Relaxed crystal structures

LuCuO2 (R-3m), relaxed in r2SCAN:
{"group": "R-3m", "cell": {"a": 3.353, "c": 14.489}, "sites": [["Cu", "3a", 0, 0, 0], ["Lu", "3b", 0, 0, 0.5], ["O", "6c", 0, 0, 0.2441]]}
